Relaxed surfaces of Y2Pd6B (R-3m)

Miller indices refer to the conventional cell with roughly a = 6.0 Å, c = 13.9 Å. A slab's termination, or an adsorbate's site, needn't be the most stable one. Unless it was free, the lattice is the bulk crystal's, which may come from another functional.

A (10-11) slab (2 B, 12 Pd and 4 Y atoms), relaxed in RPBE:
18
Lattice="5.9105 0 0 -2.7674 5.2226 0 0 0 22.8213" pbc="T T F"
Pd 4.501 0.848 7.678
Pd 1.593 0.855 7.709
Y 0.183 3.447 7.711
Pd 3.133 3.415 7.709
B -2.708 5.187 8.899
Y 3.093 1.696 10.084
Pd 0.135 1.726 10.216
Pd -1.232 4.298 10.221
Pd 1.681 4.295 10.216
Pd -1.305 2.594 12.605
Pd 1.608 2.59 12.6
Pd 0.24 5.162 12.605
Y -2.717 5.192 12.737
B 3.084 1.701 13.922
Pd 1.55 0.81 15.113
Pd 4.553 0.817 15.144
Y 0.193 3.441 15.111
Pd 3.153 3.473 15.113

A (10-11) slab with O added as an adsorbate (4 B, 1 O, 24 Pd and 8 Y atoms), relaxed in RPBE with the first 18 atoms held:
37
Lattice="3.1431 5.2226 0 -8.6779 5.2226 0 0 0 22.8213" pbc="T T F"
Pd -1.41 0.848 6.428
Pd -4.177 6.071 6.428
Y -5.728 3.447 6.461
Pd -2.777 3.415 6.459
Y 0.183 3.447 6.461
Pd -7.085 6.078 6.459
Pd -1.175 6.078 6.459
Pd -5.544 8.637 6.459
B -8.619 5.187 7.649
B -2.708 5.187 7.649
Y -2.818 1.696 8.834
Y -5.585 6.919 8.834
Pd 0.135 1.726 8.966
Pd -7.142 4.298 8.971
Pd -4.23 4.295 8.966
Pd -1.232 4.298 8.971
Pd 1.681 4.295 8.966
Pd -2.632 6.949 8.966
Pd -5.676 5.179 11.341
Pd -7.087 7.822 11.325
Pd -4.091 7.813 11.341
Pd -4.34 2.612 11.412
Pd -1.288 2.601 11.359
Pd 0.242 5.143 11.359
Y -2.721 5.195 11.426
Y -8.625 5.191 11.46
B -2.813 1.693 12.597
B -5.669 6.969 12.644
Pd -1.333 0.802 13.8
Pd -2.848 3.469 13.785
Pd -4.195 6.082 13.823
Pd -1.255 6.115 13.785
Y -5.78 3.479 13.871
Pd -7.136 6.021 13.872
Pd -5.519 8.709 13.873
Y 0.195 3.44 14.125
O -1.36 4.375 15.082

A (10-11) slab with O added as an adsorbate (4 B, 1 O, 24 Pd and 8 Y atoms), relaxed in RPBE with the first 18 atoms held:
37
Lattice="3.1431 5.2226 0 -8.6779 5.2226 0 0 0 22.8213" pbc="T T F"
Pd -1.41 0.848 6.428
Pd -4.177 6.071 6.428
Y -5.728 3.447 6.461
Pd -2.777 3.415 6.459
Y 0.183 3.447 6.461
Pd -7.085 6.078 6.459
Pd -1.175 6.078 6.459
Pd -5.544 8.637 6.459
B -8.619 5.187 7.649
B -2.708 5.187 7.649
Y -2.818 1.696 8.834
Y -5.585 6.919 8.834
Pd 0.135 1.726 8.966
Pd -7.142 4.298 8.971
Pd -4.23 4.295 8.966
Pd -1.232 4.298 8.971
Pd 1.681 4.295 8.966
Pd -2.632 6.949 8.966
Pd -4.287 2.58 11.323
Pd -7.067 7.81 11.324
Pd -1.286 2.588 11.358
Pd -5.681 5.116 11.354
Pd 0.254 5.147 11.358
Pd -4.037 7.847 11.354
Y -8.62 5.188 11.483
Y -2.689 5.176 11.454
B -5.526 6.883 12.538
B -2.825 1.7 12.631
Pd -1.374 0.827 13.839
Pd -2.798 3.467 13.839
Pd -4.06 6.001 13.821
Pd -6.985 6.069 13.83
Pd -1.231 6.071 13.839
Pd -5.49 8.553 13.83
Y -5.71 3.437 13.874
Y 0.141 3.472 14.127
O -7.102 7.831 15.249
